Relaxed structures from a DFT study of Ag at the Σ13 (320)[001] symmetric tilt grain boundary in fcc Cu

They can include metastable forms and reference structures, such as a clean host or a free molecule. Learned potentials proposed many of the starting structures, and made any amorphous part.

A bicrystal and its third vector (AgCu149), relaxed in r2SCAN:
150
Lattice="5.3635 6.4461 0 -5.3635 6.4461 0 0 0 25.4233" pbc="T T T"
Cu -1.787 2.503 0
Cu 1.788 2.502 0
Cu -3.575 6.274 0
Cu 0 6.277 0
Cu 3.575 6.277 0
Cu 0 8.949 0
Cu -1.787 4.927 1.137
Cu 1.788 4.928 1.137
Cu -0.001 11.373 1.137
Cu 0 1.007 1.279
Cu -1.788 7.452 1.279
Cu 1.788 7.454 1.279
Cu 0.001 3.428 1.755
Cu -1.789 9.875 1.755
Cu 1.788 9.876 1.755
Cu -3.576 5.951 2.462
Cu 0.001 5.952 2.462
Cu 3.574 5.952 2.462
Cu -3.576 8.444 2.739
Cu -0.001 8.445 2.738
Cu 3.576 8.445 2.738
Cu -1.786 4.425 3.452
Cu 1.788 4.424 3.453
Cu -0.002 10.871 3.452
Cu -0.001 0.506 3.838
Cu -1.787 6.952 3.838
Cu 1.788 6.953 3.839
Cu 0 2.955 4.312
Cu -1.789 9.401 4.312
Cu 1.787 9.402 4.311
Cu -3.575 5.438 4.903
Cu 0.003 5.438 4.906
Cu 3.574 5.438 4.906
Cu -3.576 7.929 5.294
Cu -0.001 7.931 5.295
Cu 3.575 7.931 5.295
Cu -1.784 3.943 5.88
Cu 1.788 3.942 5.884
Cu -0.003 10.389 5.88
Cu -1.786 6.43 6.341
Cu 1.788 6.432 6.345
Cu -0.002 12.877 6.341
Cu 0.002 2.47 6.803
Cu -1.791 8.916 6.803
Cu 1.787 8.918 6.8
Cu -3.576 4.931 7.379
Cu 0.005 4.932 7.391
Cu 3.572 4.932 7.391
Cu -3.577 7.42 7.783
Cu -0.001 7.424 7.783
Cu 3.574 7.424 7.783
Cu -1.782 3.46 8.358
Cu 1.788 3.457 8.377
Cu -0.005 9.906 8.358
Cu -1.787 5.91 8.843
Cu -0.001 12.356 8.843
Cu 1.788 5.91 8.853
Cu 0.004 1.984 9.239
Cu -1.793 8.43 9.239
Cu 1.788 8.438 9.237
Cu -3.576 4.434 9.908
Cu 0.01 4.414 9.947
Cu 3.565 4.414 9.947
Cu -3.576 6.914 10.241
Cu -0.002 6.902 10.23
Cu 3.577 6.902 10.23
Cu -1.782 2.977 10.867
Cu 1.787 2.977 10.948
Cu -0.007 9.423 10.866
Cu -1.768 5.431 11.397
Cu 1.787 5.387 11.43
Cu -0.02 11.878 11.397
Cu -0.016 1.5 11.571
Cu -1.773 7.947 11.571
Cu 1.788 7.887 11.557
Cu -0.025 3.905 12.713
Cu -3.575 6.645 12.713
Cu 0.002 6.573 12.713
Cu 3.574 6.573 12.713
Ag 1.787 10.329 12.713
Cu -1.764 10.351 12.712
Cu -0.015 1.5 13.856
Cu -1.772 7.946 13.855
Cu 1.788 7.887 13.869
Cu -1.768 5.431 14.029
Cu 1.788 5.386 13.996
Cu -0.02 11.877 14.029
Cu 1.788 2.976 14.477
Cu -1.781 2.976 14.559
Cu -0.005 9.422 14.559
Cu -3.575 6.913 15.185
Cu -0.001 6.901 15.196
Cu 3.577 6.901 15.196
Cu -3.576 4.433 15.517
Cu 0.01 4.414 15.478
Cu 3.565 4.413 15.478
Cu 0.005 1.983 16.187
Cu -1.792 8.429 16.187
Cu 1.788 8.436 16.189
Cu -1.786 5.909 16.582
Cu 1.788 5.909 16.572
Cu -0.001 12.355 16.582
Cu 1.788 3.456 17.048
Cu -1.783 3.459 17.067
Cu -0.005 9.905 17.067
Cu -3.575 7.419 17.643
Cu 0.001 7.423 17.642
Cu 3.576 7.423 17.642
Cu -3.576 4.93 18.045
Cu 0.004 4.931 18.033
Cu 3.571 4.931 18.033
Cu 0.003 2.469 18.622
Cu -1.79 8.915 18.622
Cu 1.788 8.918 18.625
Cu -1.785 6.43 19.083
Cu 1.788 6.432 19.08
Cu -0.002 12.876 19.083
Cu -1.785 3.943 19.544
Cu 1.788 3.942 19.54
Cu -0.003 10.389 19.544
Cu -3.575 7.929 20.131
Cu 0.001 7.931 20.13
Cu 3.577 7.931 20.13
Cu -3.576 5.437 20.52
Cu 0.002 5.438 20.518
Cu 3.573 5.437 20.518
Cu 0.001 2.954 21.113
Cu -1.788 9.401 21.113
Cu 1.788 9.402 21.114
Cu -0.001 0.506 21.586
Cu -1.787 6.952 21.586
Cu 1.788 6.953 21.585
Cu -1.786 4.425 21.972
Cu 1.788 4.424 21.971
Cu -0.002 10.871 21.972
Cu -3.575 8.444 22.686
Cu 0 8.445 22.686
Cu 3.576 8.445 22.686
Cu -3.576 5.951 22.961
Cu 0.001 5.952 22.961
Cu 3.575 5.952 22.961
Cu 0.001 3.428 23.668
Cu -1.789 9.875 23.668
Cu 1.788 9.876 23.668
Cu 0 1.007 24.144
Cu -1.788 7.452 24.144
Cu 1.788 7.454 24.144
Cu -1.787 4.927 24.286
Cu 1.788 4.928 24.286
Cu -0.001 11.373 24.286

A bicrystal and its third vector (Cu150), relaxed in r2SCAN:
150
Lattice="5.3635 6.4461 0 -5.3635 6.4461 0 0 0 25.3526" pbc="T T T"
Cu -1.788 2.515 0
Cu 1.788 2.515 0
Cu -3.576 6.287 0
Cu 0 6.287 0
Cu 3.576 6.287 0
Cu 0 8.961 0
Cu -1.788 4.939 1.137
Cu 1.788 4.939 1.137
Cu 0 11.385 1.137
Cu 0 1.019 1.278
Cu -1.788 7.465 1.278
Cu 1.788 7.465 1.278
Cu 0 3.442 1.751
Cu -1.788 9.888 1.751
Cu 1.788 9.888 1.751
Cu -3.576 5.964 2.462
Cu 0 5.964 2.462
Cu 3.576 5.964 2.462
Cu -3.576 8.458 2.734
Cu 0 8.458 2.734
Cu 3.576 8.458 2.734
Cu -1.788 4.438 3.452
Cu 1.788 4.438 3.452
Cu 0 10.884 3.452
Cu 0 0.519 3.835
Cu -1.788 6.966 3.835
Cu 1.788 6.966 3.835
Cu 0 2.969 4.306
Cu -1.788 9.416 4.306
Cu 1.788 9.416 4.306
Cu -3.576 5.451 4.904
Cu 0 5.451 4.904
Cu 3.576 5.451 4.904
Cu -3.576 7.946 5.288
Cu 0 7.946 5.288
Cu 3.576 7.946 5.288
Cu -1.788 3.958 5.881
Cu 1.788 3.958 5.881
Cu 0 10.404 5.881
Cu 0 0 6.338
Cu -1.788 6.446 6.338
Cu 1.788 6.446 6.338
Cu 0 2.488 6.795
Cu -1.788 8.934 6.795
Cu 1.788 8.934 6.795
Cu -3.576 4.946 7.388
Cu 0 4.946 7.388
Cu 3.576 4.946 7.388
Cu -3.576 7.441 7.772
Cu 0 7.441 7.772
Cu 3.576 7.441 7.772
Cu -1.788 3.477 8.37
Cu 1.788 3.477 8.37
Cu 0 9.923 8.37
Cu -1.788 5.927 8.841
Cu 1.788 5.927 8.841
Cu 0 12.373 8.841
Cu 0 2.008 9.225
Cu -1.788 8.454 9.225
Cu 1.788 8.454 9.225
Cu -3.576 4.434 9.942
Cu 0 4.434 9.942
Cu 3.576 4.434 9.942
Cu -3.576 6.929 10.215
Cu 0 6.929 10.215
Cu 3.576 6.929 10.215
Cu -1.788 3.005 10.926
Cu 1.788 3.005 10.926
Cu 0 9.451 10.926
Cu -1.788 5.427 11.398
Cu 1.788 5.427 11.398
Cu 0 11.873 11.398
Cu 0 1.507 11.54
Cu -1.788 7.953 11.54
Cu 1.788 7.953 11.54
Cu 0 3.931 12.676
Cu -3.576 6.605 12.676
Cu 0 6.605 12.676
Cu 3.576 6.605 12.676
Cu -1.788 10.377 12.676
Cu 1.788 10.377 12.676
Cu 0 1.507 13.813
Cu -1.788 7.953 13.813
Cu 1.788 7.953 13.813
Cu -1.788 5.427 13.955
Cu 1.788 5.427 13.955
Cu 0 11.873 13.955
Cu -1.788 3.005 14.427
Cu 1.788 3.005 14.427
Cu 0 9.451 14.427
Cu -3.576 6.929 15.138
Cu 0 6.929 15.138
Cu 3.576 6.929 15.138
Cu -3.576 4.434 15.41
Cu 0 4.434 15.41
Cu 3.576 4.434 15.41
Cu 0 2.008 16.128
Cu -1.788 8.454 16.128
Cu 1.788 8.454 16.128
Cu -1.788 5.927 16.511
Cu 1.788 5.927 16.511
Cu 0 12.373 16.511
Cu -1.788 3.477 16.983
Cu 1.788 3.477 16.983
Cu 0 9.923 16.983
Cu -3.576 7.441 17.58
Cu 0 7.441 17.58
Cu 3.576 7.441 17.58
Cu -3.576 4.946 17.964
Cu 0 4.946 17.964
Cu 3.576 4.946 17.964
Cu 0 2.488 18.558
Cu -1.788 8.934 18.558
Cu 1.788 8.934 18.558
Cu 0 0 19.014
Cu -1.788 6.446 19.014
Cu 1.788 6.446 19.014
Cu -1.788 3.958 19.471
Cu 1.788 3.958 19.471
Cu 0 10.404 19.471
Cu -3.576 7.946 20.065
Cu 0 7.946 20.065
Cu 3.576 7.946 20.065
Cu -3.576 5.451 20.448
Cu 0 5.451 20.448
Cu 3.576 5.451 20.448
Cu 0 2.969 21.046
Cu -1.788 9.416 21.046
Cu 1.788 9.416 21.046
Cu 0 0.519 21.518
Cu -1.788 6.966 21.518
Cu 1.788 6.966 21.518
Cu -1.788 4.438 21.901
Cu 1.788 4.438 21.901
Cu 0 10.884 21.901
Cu -3.576 8.458 22.619
Cu 0 8.458 22.619
Cu 3.576 8.458 22.619
Cu -3.576 5.964 22.891
Cu 0 5.964 22.891
Cu 3.576 5.964 22.891
Cu 0 3.442 23.602
Cu -1.788 9.888 23.602
Cu 1.788 9.888 23.602
Cu 0 1.019 24.074
Cu -1.788 7.465 24.074
Cu 1.788 7.465 24.074
Cu -1.788 4.939 24.216
Cu 1.788 4.939 24.216
Cu 0 11.385 24.216

A bicrystal and its third vector (AgCu49), relaxed in r2SCAN:
50
Lattice="3.5757 0 0 1.7878 6.4461 0 0 0.0001 25.5825" pbc="T T T"
Cu 1.787 2.505 0.001
Cu 3.576 6.28 0.001
Cu 1.788 4.93 1.138
Cu 3.576 1.01 1.282
Cu 3.576 3.431 1.76
Cu 3.576 5.956 2.465
Cu 1.788 2.002 2.745
Cu 1.788 4.429 3.454
Cu 3.576 0.512 3.844
Cu 3.576 2.96 4.319
Cu 3.576 5.446 4.908
Cu 1.788 1.492 5.307
Cu 1.788 3.95 5.884
Cu 1.788 6.44 6.352
Cu 3.576 2.476 6.818
Cu 3.576 4.943 7.389
Cu 1.788 0.985 7.805
Cu 1.788 3.469 8.364
Cu 1.788 5.925 8.858
Cu 3.576 1.993 9.268
Cu 3.576 4.444 9.926
Cu 1.788 0.471 10.272
Cu 1.788 2.982 10.862
Cu 1.788 5.457 11.422
Cu 3.576 1.484 11.622
Cu 1.788 0.194 12.792
Ag 3.576 3.902 12.792
Cu 3.576 1.484 13.961
Cu 1.788 5.457 14.161
Cu 1.788 2.982 14.721
Cu 1.788 0.472 15.312
Cu 3.576 4.445 15.658
Cu 3.576 1.994 16.316
Cu 1.788 5.926 16.726
Cu 1.788 3.47 17.219
Cu 1.788 0.985 17.779
Cu 3.576 4.943 18.194
Cu 3.576 2.477 18.766
Cu 1.788 6.441 19.232
Cu 1.788 3.951 19.699
Cu 1.788 1.492 20.277
Cu 3.576 5.446 20.675
Cu 3.575 2.96 21.265
Cu 3.575 0.512 21.74
Cu 1.788 4.43 22.129
Cu 1.788 2.002 22.839
Cu 3.576 5.956 23.119
Cu 3.575 3.432 23.824
Cu 3.576 1.01 24.302
Cu 1.788 4.93 24.446

A bicrystal and its third vector (Cu50), relaxed in r2SCAN:
{"group": "Cmcm", "cell": {"a": 3.576, "b": 12.892, "c": 25.393}, "sites": [["Cu", "4a", 0, 0, 0], ["Cu", "4c", 0, 0.3056, 0.25], ["Cu", "4c", 0, 0.487, 0.75], ["Cu", "8f", 0, 0.0399, 0.5987], ["Cu", "8f", 0, 0.0784, 0.6996], ["Cu", "8f", 0, 0.1175, 0.2052], ["Cu", "8f", 0, 0.1561, 0.1139], ["Cu", "8f", 0, 0.193, 0.0181], ["Cu", "8f", 0, 0.23, 0.5801], ["Cu", "8f", 0, 0.2663, 0.6808], ["Cu", "8f", 0, 0.3444, 0.1421], ["Cu", "8f", 0, 0.3838, 0.0414], ["Cu", "8f", 0, 0.4227, 0.5566], ["Cu", "8f", 0, 0.4621, 0.6529]]}
